Relaxed surfaces of S4ScLiZn2 (P3m1)

Miller indices refer to the conventional cell with roughly a = 3.7 Å, c = 24.5 Å. A slab's termination, or an adsorbate's site, needn't be the most stable one. Unless it was free, the lattice is the bulk crystal's, which may come from another functional.

A (0001) slab (4 Li, 16 S, 4 Sc and 8 Zn atoms), relaxed in r2SCAN+rVV10 with the first 22 atoms held:
32
Lattice="3.7384 0 0 0 6.4751 0 0 0 39.4848" pbc="T T F"
S 0 0 12.31
S 1.869 3.238 12.31
Zn 1.869 1.079 13.115
Zn 0 4.317 13.115
S 1.869 1.079 15.438
S 0 4.317 15.438
Zn 0 2.158 16.246
Zn 1.869 5.396 16.246
S 0 2.158 18.568
S 1.869 5.396 18.568
Zn 0 0 19.371
Zn 1.869 3.238 19.371
S 0 0 21.687
S 1.869 3.238 21.687
Sc 1.869 1.079 23.079
Sc 0 4.317 23.079
S 0 2.158 24.52
S 1.869 5.396 24.52
Li 0 0 26.068
Li 1.869 3.238 26.068
S 1.869 1.079 27.634
S 0 4.317 27.634
Li 1.869 1.076 8.096
S 0 2.143 9.099
S 1.869 5.413 9.067
Zn 1.869 3.307 9.982
Zn 0 6.408 10.014
Sc 0 2.126 29.083
Sc 1.869 5.421 29.057
S 1.869 3.253 30.542
S 0 6.469 30.487
Li 0 4.355 31.48

A (11-20) slab (12 Li, 48 S, 12 Sc and 24 Zn atoms), relaxed in r2SCAN+rVV10 with the first 32 atoms held:
96
Lattice="6.4751 0 0 0 24.5848 0 0 0 24.246" pbc="T T F"
Sc 1.079 1.387 11.188
S 5.396 2.827 11.188
Li 3.238 4.376 11.188
S 1.079 5.941 11.188
Sc 5.396 7.375 11.188
S 3.238 8.813 11.188
Li 1.079 10.342 11.188
S 5.396 11.985 11.188
Zn 3.238 12.888 11.188
S 3.238 15.202 11.188
Zn 1.079 16.007 11.188
S 1.079 18.33 11.188
Zn 5.396 19.139 11.188
S 5.396 21.46 11.188
Zn 3.238 22.264 11.188
S 3.238 24.579 11.188
Sc 4.317 1.387 13.058
S 2.158 2.827 13.058
Li 0 4.376 13.058
S 4.317 5.941 13.058
Sc 2.158 7.375 13.058
S 0 8.813 13.058
Li 4.317 10.342 13.058
S 2.158 11.985 13.058
Zn 0 12.888 13.058
S 0 15.202 13.058
Zn 4.317 16.007 13.058
S 4.317 18.33 13.058
Zn 2.158 19.139 13.058
S 2.158 21.46 13.058
Zn 0 22.264 13.058
S 0 24.579 13.058
S 3.346 15.301 7.229
S 1.143 18.387 7.237
S 5.44 21.526 7.234
S 3.067 0.041 7.288
S 5.489 2.701 7.426
S 3.354 8.718 7.43
S 5.496 11.945 7.419
S 0.935 6.018 7.457
Sc 0.971 1.306 7.718
Li 1.184 10.455 7.742
Li 2.905 4.562 7.76
Sc 5.386 7.392 7.752
Zn 3.655 13.153 7.803
Zn 1.368 16.207 7.794
Zn 5.659 19.339 7.78
Zn 3.486 22.481 7.802
Li 4.362 10.388 9.001
Li 6.407 4.37 9.111
Sc 4.296 1.382 9.178
Sc 2.156 7.407 9.226
Zn 4.293 15.985 9.227
Zn 2.117 19.089 9.21
Zn 6.432 22.156 9.215
S 2.141 2.818 9.287
S 4.275 5.88 9.33
S 0.023 8.874 9.345
S 2.212 12.055 9.255
Zn 6.472 12.865 9.263
S 0.003 15.209 9.299
S 4.306 18.331 9.296
S 2.146 21.432 9.304
S 6.395 24.493 9.39
S 1.038 5.88 14.916
S 3.26 8.874 14.901
S 3.24 15.209 14.947
S 5.383 21.432 14.942
S 3.158 24.493 14.856
S 5.378 2.818 14.959
Sc 5.393 7.407 15.02
S 5.45 12.055 14.991
Zn 3.235 12.865 14.983
Zn 1.055 15.985 15.019
S 1.069 18.331 14.95
Zn 5.355 19.089 15.035
Zn 3.195 22.156 15.031
Sc 1.058 1.382 15.068
Li 3.17 4.37 15.135
Li 1.124 10.388 15.245
Zn 0.417 13.153 16.443
Zn 0.248 22.481 16.444
Sc 4.209 1.306 16.528
Li 6.143 4.562 16.486
Sc 2.149 7.392 16.494
Li 4.422 10.455 16.504
Zn 4.606 16.207 16.452
Zn 2.421 19.339 16.466
S 2.251 2.701 16.82
S 4.172 6.018 16.789
S 0.116 8.718 16.816
S 2.258 11.945 16.827
S 6.304 0.041 16.958
S 0.108 15.301 17.017
S 4.38 18.387 17.009
S 2.202 21.526 17.012

A (0001) slab (2 Li, 8 S, 2 Sc and 4 Zn atoms), relaxed in r2SCAN+rVV10 with the first 9 atoms held:
16
Lattice="3.7384 0 0 -1.8692 3.2375 0 0 0 37.8423" pbc="T T F"
S 1.869 1.079 13.795
Zn 0 2.158 14.604
S 0 2.158 16.926
Zn 0 0 17.729
S 0 0 20.044
Sc 1.869 1.079 21.437
S 0 2.158 22.877
Li 0 0 24.426
S 1.869 1.079 25.991
S 0 2.158 7.509
Zn 0 0 8.292
S 0 0 10.672
Zn 1.869 1.079 11.443
Sc 0 2.158 27.369
S 0 0 28.975
Li 1.869 1.079 29.839

A (10-16) slab (10 Li, 40 S, 10 Sc and 20 Zn atoms), relaxed in r2SCAN+rVV10 with the first 32 atoms held:
80
Lattice="3.7384 0 0 0 31.3329 0 0 0 27.1562" pbc="T T F"
Zn 1.869 10.333 11.44
S 1.869 17.278 11.426
Sc 0 19.04 11.442
S 1.869 20.839 11.489
Li 0 22.723 11.602
S 1.869 24.621 11.726
Zn 0 2.084 11.799
S 0 9.03 11.785
Sc 0 26.415 11.768
S 1.869 28.212 11.813
Li 0 30.081 11.914
S 1.869 0.706 12.085
Zn 0 13.454 12.531
Zn 1.869 5.2 12.886
S 1.869 12.155 12.879
S 0 3.899 13.233
Zn 0 8.326 13.98
S 0 15.271 13.966
Sc 1.869 17.033 13.983
S 0 18.832 14.029
Li 1.869 20.716 14.142
Zn 1.869 0.077 14.339
S 1.869 7.023 14.326
S 0 22.614 14.266
Sc 1.869 24.407 14.308
S 0 26.205 14.353
Li 1.869 28.074 14.454
S 0 30.032 14.626
Zn 1.869 11.447 15.071
Zn 0 3.193 15.426
S 0 10.148 15.42
S 1.869 1.892 15.773
S 1.869 16.151 7.629
S 0 7.834 7.981
Zn 0 17.349 7.958
Zn 1.869 8.981 8.232
S 0 19.427 8.783
S 0 22.84 8.884
S 1.869 11.105 9.093
Sc 1.869 21.216 9.067
Li 1.869 24.713 9.23
S 0 26.591 9.163
S 0 30.076 9.181
Zn 0 12.314 9.345
Sc 1.869 28.383 9.375
S 0 2.668 9.463
Li 1.869 0.338 9.612
Zn 1.869 3.892 9.732
Zn 1.869 15.576 9.855
Zn 0 7.236 10.264
S 0 14.279 10.331
S 1.869 5.947 10.641
S 1.869 13.351 16.369
S 1.869 16.897 16.519
Sc 0 15.079 16.582
Zn 1.869 6.421 16.686
S 1.869 20.649 16.698
S 0 5.051 16.81
Li 0 18.726 16.813
Sc 0 22.473 16.865
S 1.869 24.239 16.858
Li 0 26.234 17
S 1.869 28.074 17.042
Zn 0 29.571 16.962
Zn 0 9.355 17.766
Zn 1.869 1.07 18.15
S 1.869 8.132 18.14
S 0 31.138 18.519
Zn 0 3.784 18.715
Sc 1.869 12.944 18.837
S 0 11.365 19.033
S 0 14.85 19.073
Li 1.869 16.801 19.118
Zn 1.869 27.068 19.06
Sc 1.869 20.384 19.159
S 0 18.707 19.355
S 0 22.193 19.397
Li 1.869 24.166 19.469
S 1.869 2.933 19.552
S 0 26.025 19.738

A (11-21) slab (12 Li, 48 S, 12 Sc and 24 Zn atoms), relaxed in r2SCAN+rVV10 with the first 36 atoms held:
96
Lattice="6.4751 0 0 3.2375 24.6557 0 0 0 25.9655" pbc="T T F"
Sc 4.317 1.099 10.951
S 2.158 2.535 11.06
Li 6.475 4.08 11.178
S 4.317 5.641 11.296
Sc 2.158 7.07 11.405
S 6.475 8.505 11.514
Li 4.317 10.029 11.63
S 2.158 11.667 11.754
Zn 6.475 12.568 11.823
S 6.475 14.875 11.998
Zn 4.317 15.678 12.059
S 4.317 17.994 12.236
Zn 8.633 18.8 12.297
S 8.633 21.115 12.473
Zn 6.475 21.916 12.534
S 6.475 24.225 12.709
Sc 1.079 0.958 12.815
S 5.396 2.394 12.924
Li 3.238 3.938 13.041
S 1.079 5.499 13.16
Sc 5.396 6.928 13.269
S 3.238 8.363 13.378
Li 7.554 9.887 13.494
S 5.396 11.525 13.618
Zn 3.238 12.426 13.687
S 3.238 14.733 13.862
Zn 7.554 15.536 13.923
S 7.554 17.852 14.099
Zn 5.396 18.658 14.161
S 5.396 20.974 14.337
Zn 3.238 21.774 14.398
S 3.238 24.083 14.573
Sc 4.317 0.816 14.679
S 2.158 2.252 14.788
Li 6.475 3.796 14.905
S 4.317 5.357 15.024
S 4.103 5.941 7.614
S 6.56 8.677 7.742
Li 5.911 4.499 7.925
Sc 2.112 7.345 7.983
S 2.235 11.911 7.997
S 6.58 15.277 8.056
Li 4.317 10.469 8.21
S 4.382 18.356 8.297
Zn 6.871 13.094 8.472
S 8.685 21.484 8.53
Zn 4.603 16.14 8.689
Zn 8.896 19.258 8.912
S 6.37 24.592 8.857
S 5.538 2.563 9.168
Zn 6.738 22.395 9.183
Sc 1.05 1.122 9.394
Li 3.366 4.401 9.448
S 1.023 5.698 9.424
Sc 5.391 7.276 9.461
Li 7.556 10.25 9.472
S 3.247 8.699 9.666
S 5.438 11.88 9.829
Zn 3.219 12.698 9.91
S 3.237 15.028 10.11
Zn 7.525 15.806 10.106
S 7.543 18.141 10.343
Zn 5.353 18.899 10.326
S 5.388 21.235 10.583
Zn 3.194 21.939 10.564
S 9.646 24.272 10.906
S 6.513 8.294 15.198
Sc 2.168 6.783 15.271
S 2.215 11.456 15.545
Zn 6.478 12.255 15.616
Li 4.386 9.772 15.686
S 6.476 14.597 15.741
Zn 4.293 15.368 15.883
S 4.305 17.711 15.981
Zn 8.594 18.47 16.135
S 8.622 20.808 16.211
Zn 6.44 21.555 16.364
S 6.412 23.882 16.359
S 5.396 2.109 16.595
Sc 1.059 0.673 16.734
Sc 5.392 6.718 16.71
Li 2.693 3.576 16.865
S 0.907 5.31 16.873
Li 1.28 9.683 16.92
S 3.339 8.021 17.118
Zn 3.661 12.434 17.085
Zn 7.84 15.481 17.32
S 5.498 11.203 17.376
Zn 5.658 18.611 17.567
S 3.341 14.534 17.815
Zn 3.493 21.756 17.784
S 7.613 17.61 18.038
Sc 4.28 0.558 18.098
S 5.441 20.743 18.274
S 2.304 1.854 18.519
S 9.573 23.843 18.477
